Relaxed surfaces of Ca2MgSi2O7 (P-421m)

Miller indices refer to the conventional cell with roughly a = 7.8 Å, c = 5.0 Å. A slab's termination, or an adsorbate's site, needn't be the most stable one. Unless it was free, the lattice is the bulk crystal's, which may come from another functional.

A (101) slab (12 Ca, 6 Mg, 42 O and 12 Si atoms), relaxed in r2SCAN with the first 30 atoms held:
72
Lattice="7.8207 0 0 0 9.2741 0 0 0 28.8413" pbc="T T F"
O 6.712 2.32 11.713
O 5.019 6.969 11.732
Ca 6.505 8.897 11.993
Ca 2.594 7.796 12.645
O 1.109 0.45 12.905
O 2.801 5.099 12.924
O 7.18 4.726 12.964
Si 6.719 3.174 13.067
O 4.551 0.257 13.227
Mg 3.91 2.061 13.37
O 5.355 3.187 13.945
Ca 5.226 5.577 14.059
O 0 2.559 14.151
O 6.376 7.991 14.208
Si 1.102 1.316 14.252
O 2.466 2.107 14.633
Si 5.012 8.782 14.59
O 3.91 7.539 14.69
Ca 1.316 4.521 14.782
O 1.444 6.911 14.896
Mg 0 8.037 15.471
O 0.64 0.567 15.615
Si 2.809 6.924 15.774
O 5.019 0.374 15.936
O 6.712 4.999 15.917
O 3.27 5.372 15.877
Ca 6.505 2.302 16.197
Ca 2.594 1.201 16.848
O 1.109 3.129 17.109
O 2.801 7.778 17.128
O 6.552 8.976 7.499
Ca 6.759 6.853 7.952
Si 6.642 0.67 8.75
O 0.946 7.057 8.736
O 7.299 2.131 8.835
O 4.727 7.043 9.042
Mg 3.91 8.725 9.245
O 5.162 0.832 9.482
Ca 5.429 3.035 10.018
O 6.357 5.311 9.982
Si 0.982 7.989 10.005
O 7.545 9.108 9.96
O 2.305 8.921 10.235
O 3.865 4.923 10.44
Si 4.986 6.125 10.354
Ca 1.056 1.854 10.66
O 1.366 4.088 10.868
Mg 0.033 5.403 11.244
O 0.679 7.235 11.423
Si 2.82 4.244 11.545
O 3.394 2.712 11.612
O 7.305 7.386 17.229
Si 6.73 5.854 17.297
O 4.589 2.863 17.418
Mg 3.943 4.694 17.597
O 5.276 6.01 17.974
Ca 4.967 8.244 18.181
O 7.776 5.175 18.401
Si 1.075 3.972 18.487
O 6.216 1.177 18.606
Si 4.892 2.109 18.836
Ca 1.519 7.063 18.823
O 3.635 0.99 18.881
O 2.447 4.787 18.859
O 1.252 9.266 19.359
Mg -0.001 1.373 19.597
O 0.816 3.055 19.799
O 3.389 7.967 20.006
Si 2.731 0.154 20.091
O 4.856 3.04 20.105
Ca 2.849 3.245 20.889
O 2.642 1.121 21.342

A (001) slab (12 Ca, 6 Mg, 42 O and 12 Si atoms), relaxed in r2SCAN:
72
Lattice="7.8207 0 0 0 7.8207 0 0 0 29.9314" pbc="T T F"
Ca 2.737 1.173 8.045
Ca 5.083 6.648 8.045
O 4.905 0.995 8.759
O 2.916 6.826 8.759
O 0.753 1.388 8.929
O 2.523 3.157 8.929
O 5.298 4.664 8.929
O 7.067 6.433 8.929
O 0 3.91 9.021
Si 1.067 2.843 9.605
Si 6.754 4.977 9.605
Mg 0 0 9.99
Mg 3.91 3.91 9.99
Si 5.013 1.102 10.368
Si 2.808 6.718 10.368
O 3.91 0 10.977
O 6.388 0.653 11.071
O 4.563 2.477 11.071
O 3.257 5.343 11.071
O 1.433 7.168 11.071
O 1.084 2.827 11.224
O 6.737 4.994 11.224
Ca 6.544 2.634 12.426
Ca 1.276 5.187 12.426
Ca 2.572 1.338 12.503
Ca 5.248 6.483 12.503
O 5.031 1.121 13.693
O 2.79 6.7 13.693
O 0.641 1.448 13.88
O 2.462 3.27 13.88
O 5.359 4.551 13.88
O 7.18 6.372 13.88
O 0 3.91 14.065
Si 1.104 2.806 14.64
Si 6.717 5.014 14.64
Mg 0 0 14.966
Mg 3.91 3.91 14.966
Si 5.014 1.104 15.291
Si 2.806 6.717 15.291
O 3.91 0 15.867
O 6.372 0.641 16.051
O 4.551 2.462 16.051
O 3.27 5.359 16.051
O 1.448 7.18 16.051
O 1.121 2.79 16.238
O 6.7 5.031 16.238
Ca 6.483 2.572 17.428
Ca 1.338 5.248 17.428
Ca 2.634 1.276 17.505
Ca 5.187 6.544 17.505
O 4.994 1.084 18.707
O 2.827 6.737 18.707
O 0.653 1.433 18.861
O 2.477 3.257 18.861
O 5.343 4.563 18.861
O 7.168 6.388 18.861
O 0 3.91 18.954
Si 1.102 2.808 19.564
Si 6.718 5.013 19.564
Mg 0 0 19.942
Mg 3.91 3.91 19.942
Si 4.977 1.067 20.326
Si 2.843 6.754 20.326
O 3.91 0 20.911
O 6.433 0.753 21.003
O 4.664 2.523 21.003
O 3.157 5.298 21.003
O 1.388 7.067 21.003
O 0.995 2.916 21.173
O 6.826 4.905 21.173
Ca 6.648 2.737 21.886
Ca 1.173 5.083 21.886

A (102) slab (20 Ca, 10 Mg, 70 O and 20 Si atoms), relaxed in r2SCAN with the first 66 atoms held:
120
Lattice="7.8207 0 0 0 16.4165 0 0 0 29.6156" pbc="T T F"
O 6.376 3.306 11.794
Mg 3.91 6.753 11.84
Si 6.719 7.907 11.832
O 3.91 2.746 12.144
O 7.18 9.433 12.13
O 1.444 2.086 12.182
O 2.801 9.804 12.187
Ca 6.505 13.714 12.259
Si 5.012 3.972 12.365
Si 1.102 5.807 12.501
Ca 2.594 12.483 12.607
O 3.27 0.346 12.737
O 0 7.034 12.722
O 5.355 7.694 12.684
O 6.712 16.392 12.679
Si 2.809 1.873 13.034
Mg 0 3.027 13.027
O 2.466 6.474 13.073
Ca 5.226 9.975 13.406
O 1.109 14.279 13.353
O 0.64 4.734 13.627
O 4.551 14.01 13.614
Ca 1.316 8.77 13.835
O 5.019 4.465 13.888
Si 6.719 0.455 14.207
O 6.376 12.271 14.168
Mg 3.91 15.718 14.214
O 7.18 1.982 14.504
O 3.91 11.711 14.519
O 2.801 2.352 14.562
Ca 6.505 6.262 14.634
O 1.444 11.051 14.557
Si 5.012 12.937 14.74
Si 1.102 14.772 14.876
Ca 2.594 5.031 14.982
O 5.355 0.242 15.059
O 6.712 8.941 15.054
O 3.27 9.311 15.111
O 0 15.999 15.097
Si 2.809 10.838 15.409
Mg 0 11.992 15.401
O 2.466 15.439 15.447
O 1.109 6.828 15.727
Ca 5.226 2.523 15.781
O 4.551 6.559 15.989
O 0.64 13.699 16.002
Ca 1.316 1.318 16.209
O 5.019 13.43 16.263
O 6.376 4.819 16.543
Mg 3.91 8.266 16.589
Si 6.719 9.42 16.582
O 1.444 3.599 16.932
O 3.91 4.259 16.893
O 7.18 10.947 16.879
O 2.801 11.317 16.936
Ca 6.505 15.227 17.009
Si 5.012 5.486 17.114
Si 1.102 7.321 17.251
O 6.712 1.49 17.429
O 5.355 9.207 17.433
Ca 2.594 13.996 17.356
O 3.27 1.86 17.486
O 0 8.548 17.472
Si 2.809 3.387 17.783
Mg 0 4.54 17.776
O 2.466 7.987 17.822
Ca 6.748 12.854 7.834
O 6.634 15.038 7.919
O 4.571 12.654 8.628
O 0.945 12.807 8.674
Si 6.63 15.6 9.39
O 6.424 11.118 9.477
Ca 1.186 7.34 9.591
O 3.946 10.256 9.804
Si 4.912 11.561 9.784
Mg 3.985 14.027 9.85
O 7.227 0.604 9.875
O 1.39 9.477 9.907
Si 0.968 13.398 10.128
O 5.15 15.505 10.128
Ca 6.706 4.997 10.281
O 6.822 7.296 10.341
O 3.172 7.786 10.412
O 7.533 14.503 10.365
Si 2.856 9.383 10.623
Mg 0.021 10.604 10.631
O 2.26 14.266 10.616
O 1.012 5.413 10.944
Ca 5.365 1.026 11.225
O 4.704 12.411 11.198
O 4.744 5.13 11.263
O 0.659 12.311 11.325
Ca 1.068 16.249 11.505
Ca 4.978 11.461 18.11
O 4.57 15.398 18.29
O 0.834 6.164 18.353
Ca 1.455 10.267 18.391
O 0.793 15.299 18.417
O 4.922 5.88 18.672
Mg 3.931 0.689 18.984
Si 6.766 1.91 18.993
O 6.17 13.443 19
O 7.082 3.507 19.204
O 2.912 3.997 19.275
Ca 2.796 6.296 19.335
O 3.623 13.207 19.25
O 1.24 12.205 19.487
Si 4.878 14.311 19.488
O 5.301 1.816 19.709
O 3.317 10.689 19.74
O 0.036 1.037 19.811
Mg 0.074 13.682 19.766
Si 1.002 16.148 19.831
Ca 5.096 3.953 20.025
O 2.513 0.175 20.139
Si 2.72 12.109 20.226
O 4.855 14.902 20.942
O 0.66 15.055 20.988
O 2.724 12.672 21.697
Ca 2.838 14.855 21.782

A (111) slab (12 Ca, 6 Mg, 42 O and 12 Si atoms), relaxed in r2SCAN with the first 26 atoms held:
72
Lattice="9.2741 0 0 2.6791 8.8788 0 0 0 26.9455" pbc="T T F"
Ca 4.157 6.532 11.686
O 9.395 3.534 11.785
O 2.305 0.221 12.031
O 6.854 6.582 12.031
Si 1.363 4.457 12.395
O 6.954 1.721 12.815
Mg 3.916 2.909 12.948
Mg 9.893 7.348 12.948
Ca 9.651 1.406 12.964
Ca 7.432 4.394 12.964
O 5.042 4.453 13.125
O 2.423 7.98 13.125
O 2.112 3.405 13.377
O 9.847 5.478 13.377
Si 6.1 1.087 14.011
O 4.548 1.542 14.138
O 4.414 6.723 14.111
O 8.767 8.348 14.138
Ca 6.377 8.181 14.178
Si 5.03 5.24 14.544
Si 3.172 7.741 14.544
O 1.283 0.245 14.853
O 8.824 3.11 14.915
O 6.581 5.597 14.853
Ca 1.478 4.542 15.389
O 6.715 1.544 15.487
O 4.194 7.834 7.866
O 2.557 5.559 8.133
Si 3.657 6.597 8.703
Mg 0.784 0.28 9.183
O 9.721 3.894 9.224
Ca 2.782 3.669 9.364
Mg 6.519 5.078 9.487
O 4.722 5.577 9.514
Ca 10.175 6.195 9.506
O 7.869 6.37 9.529
O 2.278 1.425 9.601
O 2.898 7.415 9.972
O 8.726 1.476 10.162
Si 8.799 3.096 10.232
O 7.21 3.526 10.349
O 7.018 8.728 10.344
Ca 6.383 1.283 10.704
Si 3.172 0.915 10.834
Si 7.683 7.308 10.83
O 4.124 2.219 11.167
O 2.269 5.063 11.241
O 9.211 7.772 11.193
O 4.151 4.639 15.725
O 2.348 7.072 15.73
Si 7.946 2.46 16.097
Ca 4.707 2.564 16.625
Ca 9.791 8.208 16.62
Mg 1.228 1.012 16.7
O 2.402 2.523 16.676
Mg 7.299 5.325 16.706
O 9.086 6.013 16.666
O 7.2 8.796 16.949
O 8.66 1.396 17.094
O 7.129 3.45 17.091
Si 6.044 7.939 17.584
O 1.727 4.731 17.738
Ca 3.58 6.106 17.746
O 6.079 6.383 17.765
O 4.567 8.425 17.772
Si 2.388 3.244 18.177
Si 9.766 5.793 18.169
O 3.913 3.63 18.488
O 10.571 7.143 18.487
O 1.379 2.482 19.128
Ca 8.544 2.904 19.061
O 8.735 5.049 19.112
